Relaxed structures: LiBaGaP2

Films of LiBaGaP2 with (100) faces were cut to different thicknesses. Each has the bulk's composition, and bare surfaces. The in-plane lattice was held at the bulk's, and all atoms relaxed.

The (100) surface of LiBaGaP2 (I-4m2), 4.0 Å film, relaxed in PBEsol (Quantum ESPRESSO):
10
Lattice="3.9667 0 0 0 13.0457 0 0 0 14.9862" pbc="T T F"
Li 0 3.642 4.518
P 1.983 4.816 5.086
Ga 1.983 3.005 6.43
Ba 0 6.171 6.991
P 0 1.935 7.088
P 1.983 8.457 7.898
Ba 1.983 12.694 7.995
Ga 0 9.527 8.556
P 0 11.339 9.9
Li 1.983 10.165 10.468

The (100) surface of LiBaGaP2 (I-4m2), 6.0 Å film, relaxed in PBEsol (Quantum ESPRESSO):
15
Lattice="3.9667 0 0 0 13.0457 0 0 0 16.9724" pbc="T T F"
P 1.983 8.8 6.059
Li 0 3.245 6.435
P 1.983 4.524 6.525
Ba 1.983 12.962 6.648
Ga 0 9.786 6.677
P 0 1.615 8.486
Ga 1.983 3.308 8.486
Ba 0 6.249 8.486
Li 1.983 9.733 8.486
P 0 11.351 8.486
Ga 0 9.786 10.295
Ba 1.983 12.962 10.325
P 1.983 4.524 10.447
Li 0 3.245 10.538
P 1.983 8.8 10.914

The (100) surface of LiBaGaP2 (I-4m2), 7.9 Å film, relaxed in PBEsol (Quantum ESPRESSO):
20
Lattice="3.9667 0 0 0 13.0457 0 0 0 18.9586" pbc="T T F"
Li 0 3.409 4.691
P 1.983 4.712 5.062
Ga 1.983 3.172 6.741
Ba 0 6.268 6.795
P 0 1.773 6.894
P 1.983 8.991 7.324
Ba 1.983 12.662 7.808
Ga 0 9.769 8.254
Li 0 3.198 8.888
P 1.983 4.751 8.963
P 0 11.274 9.996
Li 1.983 9.721 10.071
Ga 1.983 3.246 10.705
Ba 0 6.139 11.15
P 0 2.468 11.634
P 1.983 8.296 12.065
Ga 0 9.695 12.218
Ba 1.983 12.791 12.163
P 0 11.235 13.897
Li 1.983 9.932 14.267
